Relaxed surfaces of SrCaO4H2 (C2/m)

Miller indices refer to the conventional cell with roughly a = 6.4 Å, b = 3.9 Å, c = 16.3 Å, beta = 89.2°. A slab's termination, or an adsorbate's site, needn't be the most stable one. Unless it was free, the lattice is the bulk crystal's, which may come from another functional.

A (001) slab (2 Ca, 4 H, 8 O and 2 Sr atoms), relaxed in r2SCAN with the first 7 atoms held:
16
Lattice="3.7625 0 0 1.7479 3.3319 0 0 0 30.9498" pbc="T T F"
Sr 0 0 12.98
O 3.609 2.182 14.17
O 4.48 2.709 15.254
Ca 2.613 1.58 16.261
O 0.718 0.434 17.297
H 0.672 0.407 18.259
H 4.405 2.664 18.884
H 4.85 2.932 7.709
O 4.796 2.9 8.667
Ca 2.896 1.751 9.697
O 1.031 0.623 10.705
O 1.902 1.15 11.789
O 4.437 2.683 19.846
Sr 2.563 1.55 21.068
O 0.694 0.42 22.28
H 0.69 0.417 23.239

A (11-3) slab (8 Ca, 16 H, 32 O and 8 Sr atoms), relaxed in r2SCAN:
64
Lattice="3.7625 0 0 -1.8682 19.1381 0 0 0 25.2258" pbc="T T F"
O -0.712 17.069 7.644
O 1.933 1.857 7.882
H -0.691 13.304 8.042
H 0.798 7.233 8.212
Sr 0.094 0.205 8.318
O 0.775 11.271 8.277
H 1.005 12.202 8.33
Ca 1.107 15.665 8.255
Sr 2.686 9.755 8.505
O -0.781 14.167 8.46
H 2.667 5.962 8.598
O 0.801 8.1 8.624
O 2.669 5.023 8.797
O 0.084 17.69 8.754
Ca 0.796 3.659 8.965
O 2.579 2.122 9.21
O 0.946 15.218 10.51
H 0.917 11.579 10.605
H 2.648 5.595 10.748
O 1.818 19.066 10.807
O 2.667 9.461 10.904
Ca -0.936 13.727 10.878
Sr 0.779 7.814 11.235
Sr -0.054 17.464 11.235
O 0.678 3.328 11.289
O 0.96 12.291 11.256
O 2.666 6.176 11.526
H 2.635 10.232 11.48
O 1.852 15.83 11.513
Ca 2.572 1.91 11.619
H 0.598 4.221 11.645
O 0.684 0.421 11.985
O -1.071 13.374 13.24
H 2.777 9.575 13.58
Ca 0.803 11.885 13.607
H 0.74 3.563 13.746
O 0.709 7.619 13.699
O -0.345 17.103 13.713
O 2.697 10.467 13.937
O 2.416 1.504 13.97
Sr 2.596 5.981 13.99
Sr 1.562 15.469 13.991
Ca 0.549 0.068 14.348
O 0.709 4.334 14.322
O -0.311 13.868 14.419
H 0.728 8.2 14.478
H 2.458 2.216 14.621
O 0.562 17.715 14.716
O 0.797 11.674 16.016
Ca 2.58 10.136 16.26
O 0.707 8.773 16.429
O 1.424 15.244 16.472
O 2.574 5.695 16.602
H 0.708 7.833 16.627
Sr 0.69 4.04 16.721
O -1.474 18.766 16.766
H 2.37 1.594 16.896
O 2.6 2.524 16.949
Sr -0.481 13.59 16.908
H 2.578 6.563 17.014
Ca 0.4 17.268 16.971
H 0.304 0.492 17.184
O 1.442 11.938 17.344
O -1.544 15.865 17.582

A (11-2) slab (8 Ca, 16 H, 32 O and 8 Sr atoms), relaxed in r2SCAN with the first 23 atoms held:
64
Lattice="3.7625 0 0 -0.1203 17.5841 0 0 0 27.6624" pbc="T T F"
Sr 0 0 11.736
O 2.732 2.337 12.055
Ca 2.777 13.879 12.061
O 1.782 16.038 12.327
H 0.955 11.58 12.356
O 2.701 9.706 12.705
O 0.909 12.476 12.708
H 2.733 10.584 13.1
Sr 0.814 8.139 13.269
H 2.658 5.693 13.438
O 0.718 3.801 13.83
O 2.689 6.571 13.833
O 3.609 0.239 14.21
H 0.672 4.697 14.182
Ca 2.613 2.398 14.477
O 2.658 13.941 14.482
Sr 1.628 16.277 14.801
O 0.717 1.029 15.12
Ca 0.763 12.572 15.126
H 2.703 10.273 15.421
O 3.529 14.731 15.392
O 0.687 8.399 15.77
O 2.657 11.169 15.773
H 0.96 7.054 7.615
O 0.225 2.973 7.851
O 0.976 6.277 8.176
O 3.031 16.62 8.364
Sr 2.14 1.426 8.582
Ca 2.862 4.968 8.576
O 0.885 3.49 9.092
Ca 1.085 15.327 9.132
O 0.131 17.457 9.26
H 3.096 12.973 9.365
O 2.95 13.898 9.6
O 0.801 11.042 9.719
H 1.072 11.961 9.667
H 0.871 7.27 10.097
Sr 2.72 9.594 10.253
O 0.837 7.999 10.735
O 2.735 5.065 10.905
O 1.904 1.532 11.105
H 2.701 5.998 11.145
O 0.894 15.26 11.432
Ca 0.865 3.695 11.457
Sr 2.591 6.856 16.331
H 0.775 4.372 16.407
H 0.705 9.149 16.382
O 0.705 5.242 16.814
O 2.389 2.313 16.886
O 1.468 16.46 17.248
Ca 0.518 0.931 17.424
H 2.451 3.017 17.549
O 0.739 12.77 17.502
Sr 3.315 14.879 17.966
Ca 2.531 11.304 18.062
O 2.202 17.191 18.333
O 0.66 9.998 18.478
O 1.448 13.36 18.685
H 0.67 9.091 18.791
O 2.598 6.831 18.946
Sr 0.714 5.209 19.23
H 2.59 7.741 19.254
O 2.608 3.711 19.606
H 2.543 2.873 20.067

A (11-1) slab (8 Ca, 16 H, 32 O and 8 Sr atoms), relaxed in r2SCAN with the first 26 atoms held:
64
Lattice="3.7625 0 0 1.6275 16.5631 0 0 0 28.9615" pbc="T T F"
O 3.609 0.693 11.987
O 4.449 9 12.01
H 4.48 9.936 12.235
O 0.717 1.638 12.735
Sr 2.562 7.564 12.854
Sr 3.375 15.846 12.854
O 4.406 13.491 12.973
H 0.643 5.193 13.473
O 0.674 6.128 13.698
O 1.515 14.436 13.721
Ca 2.51 12.264 13.858
O 2.466 3.406 14.208
H 2.42 4.351 14.388
H 4.451 10.06 14.574
O 4.405 11.005 14.754
Ca 0.598 2.147 15.103
O 3.221 16.538 15.241
O 2.435 8.283 15.263
H 2.466 9.219 15.489
O 2.465 0.92 15.989
Sr 4.31 6.847 16.108
Sr 5.123 15.128 16.108
O 2.391 12.773 16.227
H 2.391 4.475 16.726
O 2.422 5.411 16.952
O 3.263 13.719 16.974
H 2.692 5.453 7.491
O 2.707 4.801 8.194
H 2.611 10.685 8.409
O 1.919 1.476 8.539
Ca 0.832 3.586 8.842
O 2.574 9.941 9.013
Sr 0.053 0.08 9.501
O 2.627 2.244 9.614
Sr 4.461 8.513 9.648
O 2.78 14.299 9.565
H 2.607 6.179 9.864
O 2.579 7.016 10.353
O 3.533 15.22 10.48
Ca 4.581 13.148 10.685
H 2.688 11.058 10.962
O 0.707 4.123 11.113
H 0.661 5.084 11.16
O 2.703 11.885 11.466
Ca 2.603 2.867 11.904
Ca 4.268 11.544 17.057
O 0.406 2.526 17.495
H 2.447 9.327 17.802
O 2.402 10.288 17.849
H 0.421 3.353 18
Ca 2.29 1.263 18.276
O 4.966 15.754 18.481
O 4.292 7.395 18.609
H 4.264 8.232 19.098
Sr 2.41 5.899 19.313
O 4.244 12.167 19.347
O 0.329 0.112 19.396
Sr 3.055 14.331 19.461
O 0.535 4.47 19.948
Ca 2.277 10.825 20.119
O 4.952 12.935 20.422
H 0.497 3.726 20.553
O 4.164 9.61 20.768
H 4.179 8.958 21.47
